Relaxed crystal structures

Cs2TaBr4F2 (C2/m), relaxed in r2SCAN+rVV10:
{"group": "C2/m", "cell": {"a": 9.877, "b": 10.711, "c": 7.3, "beta": 132.29}, "sites": [["Cs", "4g", 0, 0.2111, 0], ["Ta", "2c", 0, 0, 0.5], ["Br", "4h", 0, 0.2437, 0.5], ["Br", "4i", 0.287, 0, 0.9727], ["F", "4i", 0.1473, 0, 0.4179]]}

CsTaN2 (Fd-3m), relaxed in r2SCAN+rVV10:
{"group": "Fd-3m", "origin": 1, "cell": {"a": 8.861}, "sites": [["Ta", "8a", 0, 0, 0], ["Cs", "8b", 0.5, 0.5, 0.5], ["N", "16c", 0.125, 0.125, 0.125]]}

CsTaB2O6 (Pmn21), relaxed in r2SCAN+rVV10:
{"group": "Pmn2_1", "cell": {"a": 7.58, "b": 3.894, "c": 9.756}, "sites": [["Ta", "2a", 0, 0.089, 0], ["Cs", "2a", 0, 0.4692, 0.6109], ["O", "2a", 0, 0.5694, 0.9981], ["O", "2a", 0, -0.0366, 0.3542], ["O", "4b", 0.1767, 0.0609, 0.1532], ["O", "4b", 0.3086, -0.0684, 0.3653], ["B", "4b", 0.1632, -0.0119, 0.2884]]}

CsTaB2O6 (Amm2), relaxed in r2SCAN+rVV10:
{"group": "Amm2", "cell": {"a": 3.875, "b": 7.605, "c": 9.847}, "sites": [["Ta", "2a", 0, 0, 0], ["Cs", "2b", 0.5, 0, 0.6174], ["O", "2b", 0.5, 0, 0.9967], ["O", "2a", 0, 0, 0.3557], ["O", "4d", 0, 0.1756, 0.1522], ["O", "4d", 0, 0.3086, 0.367], ["B", "4d", 0, 0.1624, 0.2892]]}

CsTaO2F2 (P4/mmm), relaxed in r2SCAN+rVV10:
{"group": "P4/mmm", "cell": {"a": 3.899, "c": 6.584}, "sites": [["Ta", "1a", 0, 0, 0], ["Cs", "1d", 0.5, 0.5, 0.5], ["O", "2f", 0, 0.5, 0], ["F", "2g", 0, 0, 0.2998]]}

Cs2TaNF4 (P4mm), relaxed in r2SCAN+rVV10:
{"group": "P4mm", "cell": {"a": 6.565, "c": 4.104}, "sites": [["Ta", "1a", 0, 0, 0.045], ["N", "1a", 0, 0, 0.4857], ["Cs", "2c", 0.5, 0, 0.5066], ["F", "4d", 0.2142, 0.2142, -0.008]]}

CsTaO2F2 (P-62m), relaxed in r2SCAN+rVV10:
{"group": "P-62m", "cell": {"a": 9.693, "c": 3.876}, "sites": [["Ta", "3g", 0.2198, 0, 0.5], ["Cs", "3f", 0.5755, 0, 0], ["O", "3f", 0.2394, 0, 0], ["O", "3g", 0.833, 0, 0.5], ["F", "6k", 0.4506, 0.1646, 0.5]]}

CsTaOF4 (P4/m), relaxed in r2SCAN+rVV10:
{"group": "P4/m", "cell": {"a": 5.774, "c": 3.88}, "sites": [["Ta", "1a", 0, 0, 0], ["O", "1b", 0, 0, 0.5], ["Cs", "1d", 0.5, 0.5, 0.5], ["F", "4j", 0.2919, 0.1627, 0]]}

CsTaO2Cl2 (P-62m), relaxed in r2SCAN+rVV10:
{"group": "P-62m", "cell": {"a": 10.957, "c": 3.866}, "sites": [["Ta", "3g", 0.1935, 0, 0.5], ["Cs", "3f", 0.578, 0, 0], ["O", "3f", 0.209, 0, 0], ["O", "3g", 0.8529, 0, 0.5], ["Cl", "6k", 0.4501, 0.1793, 0.5]]}

CsTaO2Br2 (P-62m), relaxed in r2SCAN+rVV10:
{"group": "P-62m", "cell": {"a": 11.542, "c": 3.868}, "sites": [["Ta", "3g", 0.1832, 0, 0.5], ["Cs", "3f", 0.5672, 0, 0], ["O", "3f", 0.199, 0, 0], ["O", "3g", 0.8611, 0, 0.5], ["Br", "6k", 0.4442, 0.1819, 0.5]]}
